Relaxed surfaces of Rb2HfLuNO3 (Pnma)

Miller indices refer to the conventional cell with roughly a = 11.6 Å, b = 3.3 Å, c = 13.0 Å. A slab's termination, or an adsorbate's site, needn't be the most stable one. Unless it was free, the lattice is the bulk crystal's, which may come from another functional.

A (001) slab (4 Hf, 4 Lu, 4 N, 12 O and 8 Rb atoms), relaxed in r2SCAN+rVV10 with the first 12 atoms held:
32
Lattice="3.329 0 0 0 11.5828 0 0 0 28.9135" pbc="T T F"
N 2.497 0.488 12.285
O 0.832 3.288 12.31
O 2.497 6.274 12.349
O 0.832 9.227 12.319
Rb 2.497 2.42 14.462
Rb 0.832 5.283 14.451
Rb 2.497 8.211 14.457
Rb 0.832 11.075 14.468
O 2.497 0.483 16.57
O 0.832 3.436 16.6
N 2.497 6.279 16.634
O 0.832 9.08 16.609
Rb 2.497 0.627 8.168
Rb 2.497 6.475 8.252
O 2.497 2.332 10.148
O 0.832 5.37 10.052
N 0.832 11.128 10.114
O 2.497 8.265 10.177
Lu 2.497 4.301 11.133
Hf 2.497 10.218 11.113
Hf 0.832 1.365 11.28
Lu 0.832 7.289 11.281
Hf 2.497 4.445 17.707
Hf 0.832 7.12 17.709
Lu 2.497 10.122 17.669
Lu 0.832 1.435 17.762
N 0.832 5.283 18.747
O 2.497 2.528 18.816
O 2.497 8.18 18.817
O 0.832 11.05 18.801
Rb 0.832 3.459 20.718
Rb 0.832 9.134 20.664

A (001) slab (4 Hf, 4 Lu, 4 N, 12 O and 8 Rb atoms), relaxed in r2SCAN+rVV10:
32
Lattice="3.329 0 0 0 11.5828 0 0 0 28.9189" pbc="T T F"
Rb 2.497 0.758 8.133
Rb 0.832 7.517 8.261
O 2.497 2.406 10.116
O 0.832 5.525 10.105
N 0.832 11.2 10.074
O 2.497 8.331 10.204
Lu 2.497 4.422 11.03
Hf 2.497 10.308 11.113
Hf 0.832 1.465 11.25
Lu 0.832 7.336 11.399
O 0.832 3.391 12.226
N 2.497 0.558 12.266
O 0.832 9.355 12.321
O 2.497 6.338 12.436
Rb 2.497 2.543 14.373
Rb 0.832 11.138 14.45
Rb 0.832 5.346 14.469
Rb 2.497 8.335 14.546
O 2.497 0.547 16.483
O 0.832 3.564 16.598
N 2.497 6.349 16.653
O 0.832 9.182 16.692
Lu 0.832 1.545 17.52
Hf 0.832 7.257 17.669
Hf 2.497 4.517 17.806
Lu 2.497 10.213 17.889
O 2.497 2.539 18.715
N 0.832 5.408 18.845
O 2.497 8.197 18.803
O 0.832 11.316 18.814
Rb 0.832 1.725 20.658
Rb 2.497 6.549 20.786

A (100) slab (8 Hf, 8 Lu, 8 N, 24 O and 16 Rb atoms), relaxed in r2SCAN+rVV10 with the first 32 atoms held:
64
Lattice="6.658 0 0 0 13.0025 0 0 0 28.4343" pbc="T T F"
Rb 2.497 3.259 11.83
Rb 5.826 3.259 11.83
O 2.497 7.641 11.804
O 5.826 7.641 11.804
N 2.497 11.926 11.809
N 5.826 11.926 11.809
Hf 0.832 12.966 12.662
Hf 4.161 12.966 12.662
Lu 0.832 6.509 12.8
Lu 4.161 6.509 12.8
O 2.497 1.11 13.677
O 5.826 1.11 13.677
Rb 2.497 9.749 13.741
Rb 5.826 9.749 13.741
O 2.497 5.4 13.825
O 5.826 5.4 13.825
O 0.832 11.901 14.61
O 4.161 11.901 14.61
Rb 0.832 3.248 14.693
Rb 4.161 3.248 14.693
O 0.832 7.612 14.757
O 4.161 7.612 14.757
Lu 2.497 0.008 15.635
Lu 5.826 0.008 15.635
Hf 2.497 6.465 15.772
Hf 5.826 6.465 15.772
O 0.832 1.14 16.63
O 4.161 1.14 16.63
N 0.832 5.425 16.625
N 4.161 5.425 16.625
Rb 0.832 9.76 16.605
Rb 4.161 9.76 16.605
Rb 2.497 9.793 7.793
Rb 5.826 9.769 7.792
O 0.831 7.725 8.984
O 4.162 7.725 8.984
O 0.832 11.836 9.039
O 4.161 11.836 9.039
Lu 2.497 6.647 9.928
Lu 5.826 6.645 9.929
Hf 2.497 12.879 10.043
Hf 5.826 12.878 10.042
N 0.832 0.982 10.83
N 4.161 0.983 10.83
Rb 0.832 9.73 10.838
Rb 4.161 9.73 10.838
O 0.832 5.461 10.851
O 4.161 5.461 10.851
Rb 2.497 3.229 17.596
Rb 5.826 3.229 17.596
N 2.497 7.484 17.604
N 5.826 7.484 17.604
O 2.497 11.963 17.584
O 5.826 11.962 17.584
Hf 0.833 6.379 18.391
Hf 4.161 6.378 18.392
Lu 0.832 0.147 18.507
Lu 4.161 0.144 18.506
O 2.497 5.336 19.395
O 5.827 5.336 19.395
O 2.498 1.225 19.451
O 5.825 1.225 19.451
Rb 0.832 3.294 20.642
Rb 4.161 3.268 20.642

A (001) slab (8 Hf, 8 Lu, 8 N, 24 O and 16 Rb atoms), relaxed in r2SCAN+rVV10 with the first 36 atoms held:
64
Lattice="3.329 0 0 0 11.5828 0 0 0 41.9214" pbc="T T F"
Rb 2.497 2.42 14.462
Rb 0.832 5.283 14.451
Rb 2.497 8.211 14.457
Rb 0.832 11.075 14.468
O 2.497 0.483 16.57
O 0.832 3.436 16.6
N 2.497 6.279 16.634
O 0.832 9.08 16.609
Lu 0.832 1.478 17.702
Hf 2.497 4.451 17.747
Hf 0.832 7.132 17.673
Lu 2.497 10.105 17.718
O 2.497 2.503 18.812
N 0.832 5.304 18.786
O 2.497 8.147 18.82
O 0.832 11.1 18.85
Rb 2.497 0.508 20.952
Rb 0.832 3.371 20.964
Rb 2.497 6.3 20.969
Rb 0.832 9.163 20.958
O 2.497 2.355 23.101
O 0.832 5.309 23.071
O 2.497 8.295 23.11
N 0.832 11.095 23.135
Hf 0.832 1.34 24.248
Lu 2.497 4.313 24.203
Lu 0.832 7.27 24.219
Hf 2.497 10.242 24.175
N 2.497 0.488 25.288
O 0.832 3.288 25.313
O 0.832 9.227 25.322
O 2.497 6.274 25.351
Rb 2.497 2.42 27.465
Rb 0.832 5.283 27.454
Rb 2.497 8.211 27.459
Rb 0.832 11.075 27.47
Rb 2.497 0.69 8.153
Rb 0.832 7.411 8.241
O 2.497 2.317 10.144
O 0.832 5.428 10.101
N 0.832 11.125 10.09
O 2.497 8.251 10.183
Lu 2.497 4.331 11.046
Hf 2.497 10.23 11.116
Hf 0.832 1.383 11.282
Lu 0.832 7.251 11.366
N 2.497 0.466 12.291
O 0.832 3.31 12.252
O 0.832 9.263 12.317
O 2.497 6.26 12.416
O 2.497 0.469 29.505
O 0.832 3.472 29.604
N 2.497 6.257 29.63
O 0.832 9.101 29.67
Lu 0.832 1.46 30.555
Hf 0.832 7.175 30.639
Hf 2.497 4.438 30.806
Lu 2.497 10.122 30.875
O 2.497 2.459 31.738
N 0.832 5.334 31.832
O 2.497 8.109 31.777
O 0.832 11.219 31.82
Rb 0.832 1.62 33.681
Rb 2.497 6.481 33.769
